Relaxed structures: P42/mbc SeO2(100) on P63mc GaN(11-20)

2 cells of SeO2(100) on 3 of GaN(11-20), with [001] along [0001]; the film is strained by +2.4% and +0.3% in the plane and +0.7% along its normal. The learned potential PET-MAD placed the film on the substrate, for up to three pairs of terminations. DFT then relaxed up to 6 Å on each side of the interface, with the rest of the substrate held and the rest of the film rigid, and the same atoms of each slab alone.

The interface (72 Ga, 72 N, 80 O and 40 Se atoms), relaxed in r2SCAN+rVV10:
264
Lattice="5.1828 0 0 0 16.5361 0 0 0 53.76" pbc="T T F"
N 3.25 0.934 6.536
N 0.658 4.575 6.537
N 3.25 6.446 6.536
N 0.658 10.087 6.537
N 3.25 11.958 6.536
N 0.658 15.599 6.537
Ga 5.057 0.725 6.765
Ga 2.465 4.783 6.763
Ga 5.057 6.237 6.765
Ga 2.465 10.295 6.763
Ga 5.057 11.749 6.765
Ga 2.465 15.807 6.763
N 0.642 1.835 8.123
Ga 2.592 1.857 8.085
N 3.233 3.675 8.123
Ga 5.181 3.653 8.084
N 0.642 7.347 8.123
Ga 2.592 7.369 8.085
N 3.233 9.187 8.123
Ga 5.181 9.165 8.084
N 0.642 12.859 8.123
Ga 2.592 12.881 8.085
N 3.233 14.699 8.123
Ga 5.181 14.677 8.084
N 3.223 0.927 9.713
Ga 5.177 0.911 9.741
N 0.632 4.583 9.713
Ga 2.586 4.6 9.74
N 3.223 6.439 9.713
Ga 5.177 6.424 9.741
N 0.632 10.095 9.713
Ga 2.586 10.112 9.74
Ga 5.177 11.936 9.741
N 3.223 11.952 9.713
N 0.632 15.607 9.713
Ga 2.586 15.624 9.74
N 0.639 1.837 11.307
Ga 2.591 1.837 11.307
Ga 0 3.675 11.307
N 3.23 3.675 11.307
N 0.639 7.349 11.307
Ga 2.591 7.349 11.307
Ga 0 9.187 11.307
N 3.23 9.187 11.307
N 0.639 12.861 11.307
Ga 2.591 12.861 11.307
Ga 0 14.699 11.307
N 3.23 14.699 11.307
Ga 0 0.919 12.899
N 3.23 0.919 12.899
N 0.639 4.593 12.899
Ga 2.591 4.593 12.899
Ga 0 6.431 12.899
N 3.23 6.431 12.899
N 0.639 10.105 12.899
Ga 2.591 10.105 12.899
Ga 0 11.943 12.899
N 3.23 11.943 12.899
N 0.639 15.617 12.899
Ga 2.591 15.617 12.899
N 0.639 1.837 14.49
Ga 2.591 1.837 14.49
Ga 0 3.675 14.49
N 3.23 3.675 14.49
N 0.639 7.349 14.49
Ga 2.591 7.349 14.49
Ga 0 9.187 14.49
N 3.23 9.187 14.49
N 0.639 12.861 14.49
Ga 2.591 12.861 14.49
Ga 0 14.699 14.49
N 3.23 14.699 14.49
Ga 0 0.919 16.081
N 3.23 0.919 16.081
N 0.639 4.593 16.081
Ga 2.591 4.593 16.081
Ga 0 6.431 16.081
N 3.23 6.431 16.081
N 0.639 10.105 16.081
Ga 2.591 10.105 16.081
Ga 0 11.943 16.081
N 3.23 11.943 16.081
N 0.639 15.617 16.081
Ga 2.591 15.617 16.081
N 0.639 1.837 17.672
Ga 2.591 1.837 17.672
Ga 0 3.675 17.672
N 3.23 3.675 17.672
N 0.639 7.349 17.672
Ga 2.591 7.349 17.672
Ga 0 9.187 17.672
N 3.23 9.187 17.672
N 0.639 12.861 17.672
Ga 2.591 12.861 17.672
Ga 0 14.699 17.672
N 3.23 14.699 17.672
N 3.234 0.919 19.241
N 0.645 4.612 19.243
Ga 5.18 0.926 19.253
Ga 2.596 4.613 19.262
N 3.23 6.449 19.268
Ga 5.181 6.442 19.266
N 0.634 10.121 19.26
Ga 2.588 10.106 19.262
N 3.224 11.952 19.275
Ga 5.177 11.951 19.263
N 0.638 15.618 19.265
Ga 2.591 15.629 19.258
N 0.646 1.864 20.806
Ga 2.596 1.881 20.804
Ga 0.003 3.701 20.82
N 0.632 7.355 20.848
Ga 5.169 9.177 20.827
Ga 2.578 12.889 20.843
Ga 5.171 14.72 20.85
N 3.235 3.716 20.851
Ga 2.585 7.358 20.869
N 3.218 9.211 20.85
N 0.624 12.874 20.882
N 3.223 14.716 20.856
Ga 0.014 0.976 22.433
N 3.255 0.958 22.359
N 0.657 4.628 22.426
N 0.629 10.118 22.445
Ga 5.134 11.89 22.413
N 0.662 15.67 22.439
Ga 2.606 4.636 22.505
Ga 5.179 6.44 22.493
N 3.23 6.462 22.481
Ga 2.575 10.108 22.485
N 3.206 11.958 22.463
Ga 2.611 15.691 22.455
Ga 5.077 3.518 23.787
Ga 5.032 8.994 23.82
Ga 2.549 1.986 23.865
Ga 2.627 13.017 23.924
Ga 5.096 14.802 23.932
N 0.709 1.876 23.958
N 3.268 3.71 24.046
N 0.65 7.358 24.021
Ga 2.497 7.508 23.965
N 3.23 9.246 24.019
N 0.615 12.927 23.954
N 3.235 14.764 24.021
O 3.517 0.747 25.058
O 3.052 6.884 25.802
O 2.303 12.513 25.834
Se 0.627 12.864 25.78
O 0.49 14.603 25.852
Se 3.26 16.331 26.34
O 1.808 0.72 26.853
O 1.77 8.986 26.971
O 4.33 8.975 26.962
Se 3.048 7.703 27.211
O 4.444 0.913 27.286
O 0.413 6.497 27.436
Se 0.469 4.887 27.524
Se 0.453 9.152 28.214
Se 0.684 0.69 28.274
O 0.426 10.779 28.345
O 3.943 13.506 28.455
O 1.934 4.837 28.581
O 0.814 2.286 28.652
Se 3.31 12.051 28.749
Se 3.075 3.446 28.848
O 4.444 4.675 28.837
O 3.054 0.504 29.504
O 3.056 8.948 29.566
O 3.164 11.862 30.381
O 3.002 3.34 30.465
Se 3.052 0.281 31.108
O 1.757 7.32 31.149
O 4.347 7.319 31.152
Se 3.054 8.6 31.152
O 1.753 15.545 31.161
O 4.354 15.553 31.162
O 0.45 1.558 31.439
O 0.461 9.834 31.393
Se 0.464 3.152 31.736
Se 0.464 11.421 31.736
Se 0.463 7.305 32.424
Se 0.463 15.573 32.424
O 0.46 5.722 32.764
O 0.46 13.99 32.764
O 1.76 3.147 33.013
O 4.35 3.148 33.011
O 1.76 11.415 33.013
O 4.35 11.416 33.011
Se 3.055 4.413 33.058
Se 3.055 12.681 33.058
O 3.046 7.66 33.646
O 3.046 15.928 33.646
O 3.056 4.666 34.676
O 3.056 12.934 34.676
O 1.749 0.91 35.301
O 4.34 0.913 35.303
Se 3.047 7.916 35.263
O 1.749 9.178 35.301
O 4.34 9.181 35.303
Se 3.047 16.184 35.263
O 0.453 6.611 35.564
O 0.453 14.88 35.564
Se 0.455 5.026 35.891
Se 0.455 13.294 35.891
Se 0.456 0.9 36.58
Se 0.456 9.168 36.58
O 0.458 2.485 36.903
O 0.458 10.753 36.903
Se 3.047 3.776 37.206
O 1.749 5.041 37.169
O 4.345 5.04 37.171
Se 3.047 12.044 37.206
O 1.749 13.309 37.169
O 4.345 13.308 37.171
O 3.054 0.554 37.784
O 3.054 8.822 37.784
O 3.045 3.53 38.823
O 3.045 11.798 38.823
Se 3.054 0.297 39.401
O 1.76 7.299 39.444
O 4.352 7.302 39.442
Se 3.054 8.565 39.401
O 1.76 15.567 39.444
O 4.352 15.57 39.442
O 0.463 1.569 39.694
O 0.463 9.837 39.694
Se 0.464 3.152 40.033
Se 0.464 11.421 40.033
Se 0.463 7.305 40.721
Se 0.463 15.573 40.721
O 0.46 5.722 41.062
O 0.46 13.99 41.062
O 1.755 3.137 41.31
O 4.351 3.137 41.306
O 1.755 11.405 41.31
O 4.351 11.405 41.306
Se 3.054 4.414 41.369
Se 3.054 12.682 41.369
O 3.048 7.67 42.025
O 3.048 15.938 42.025
O 3.056 4.676 42.97
O 3.056 12.944 42.97
Se 3.045 7.847 43.633
Se 3.045 16.115 43.633
O 1.795 0.901 43.785
O 4.306 0.894 43.786
O 1.795 9.169 43.785
O 4.306 9.162 43.786
O 0.47 6.692 43.896
O 0.47 14.96 43.896
Se 0.465 5.1 44.326
Se 0.465 13.368 44.326
Se 0.459 0.891 44.998
Se 0.459 9.159 44.998
O 0.461 2.475 45.332
O 0.461 10.744 45.332
O 1.762 5.181 45.545
O 4.344 5.188 45.535
O 1.762 13.449 45.545
O 4.344 13.456 45.535
Se 3.056 3.853 45.696
Se 3.056 12.121 45.696
O 3.061 3.594 47.263
O 3.061 11.862 47.263

The strained slab of P42/mbc SeO2(100) alone (80 O and 40 Se atoms), relaxed in r2SCAN+rVV10:
120
Lattice="5.1828 0 0 0 16.5361 0 0 0 35.84" pbc="T T F"
O 2.826 8.107 6.935
O 3.054 16.375 6.937
Se 3.025 0.107 8.501
Se 2.853 8.377 8.498
O 1.71 1.411 8.608
O 4.167 9.682 8.611
O 4.298 1.462 8.665
O 1.578 9.729 8.664
O 0.257 6.985 8.811
O 0.433 15.254 8.814
Se 0.295 5.406 9.157
Se 0.395 13.674 9.159
Se 0.436 1.359 9.852
Se 0.26 9.629 9.853
O 0.468 2.954 10.269
O 1.7 5.452 10.29
O 0.229 11.224 10.272
O 4.173 13.719 10.291
O 4.209 5.373 10.437
O 1.665 13.642 10.438
Se 2.9 4.095 10.515
Se 2.971 12.364 10.516
O 2.951 0.989 11.196
O 2.93 9.253 11.198
O 2.86 3.917 12.122
O 3.014 12.186 12.123
Se 2.943 0.701 12.793
O 1.644 7.692 12.842
O 4.239 7.698 12.839
Se 2.939 8.967 12.795
O 1.643 15.967 12.839
O 4.239 15.963 12.843
O 0.346 1.968 13.104
O 0.356 10.237 13.104
Se 0.352 3.558 13.425
Se 0.352 11.826 13.425
Se 0.351 7.711 14.113
Se 0.351 15.979 14.113
O 0.348 6.127 14.454
O 0.348 14.395 14.454
O 1.648 3.553 14.702
O 4.238 3.554 14.701
Se 2.943 4.819 14.748
O 1.648 11.82 14.702
O 4.238 11.822 14.701
Se 2.943 13.087 14.748
O 2.934 8.066 15.335
O 2.934 16.334 15.335
O 2.944 5.071 16.365
O 2.944 13.339 16.365
Se 2.935 0.054 16.953
O 1.637 1.315 16.991
O 4.228 1.319 16.993
Se 2.935 8.322 16.953
O 1.637 9.584 16.991
O 4.228 9.587 16.993
O 0.341 7.017 17.253
O 0.341 15.285 17.253
Se 0.343 5.431 17.58
Se 0.343 13.699 17.58
Se 0.344 1.306 18.269
Se 0.344 9.574 18.269
O 0.346 2.891 18.592
O 0.346 11.159 18.592
Se 2.935 4.182 18.895
O 1.637 5.447 18.858
O 4.233 5.445 18.861
Se 2.935 12.45 18.895
O 1.637 13.715 18.858
O 4.233 13.713 18.861
O 2.942 0.96 19.474
O 2.942 9.227 19.474
O 2.933 3.935 20.513
O 2.933 12.203 20.513
Se 2.942 0.702 21.09
O 1.647 7.705 21.133
O 4.24 7.708 21.132
Se 2.942 8.97 21.09
O 1.647 15.973 21.133
O 4.24 15.976 21.132
O 0.351 1.975 21.384
O 0.351 10.243 21.384
Se 0.352 3.558 21.723
Se 0.352 11.826 21.723
Se 0.351 7.711 22.41
Se 0.351 15.979 22.41
O 0.348 6.127 22.751
O 0.348 14.395 22.751
O 1.643 3.543 22.999
O 4.239 3.542 22.995
O 1.643 11.811 22.999
O 4.239 11.81 22.995
Se 2.942 4.82 23.059
Se 2.942 13.088 23.059
O 2.936 8.076 23.714
O 2.936 16.344 23.714
O 2.944 5.082 24.659
O 2.944 13.35 24.659
Se 2.933 8.252 25.323
Se 2.933 16.52 25.323
O 1.683 1.307 25.475
O 4.194 1.3 25.476
O 1.683 9.575 25.475
O 4.194 9.568 25.476
O 0.358 7.097 25.586
O 0.358 15.365 25.586
Se 0.353 5.506 26.016
Se 0.353 13.774 26.016
Se 0.347 1.297 26.687
Se 0.347 9.565 26.687
O 0.349 2.881 27.022
O 0.349 11.149 27.022
O 1.65 5.586 27.235
O 4.232 5.594 27.225
O 1.65 13.854 27.235
O 4.232 13.862 27.225
Se 2.944 4.259 27.385
Se 2.944 12.527 27.385
O 2.949 4 28.952
O 2.949 12.268 28.952
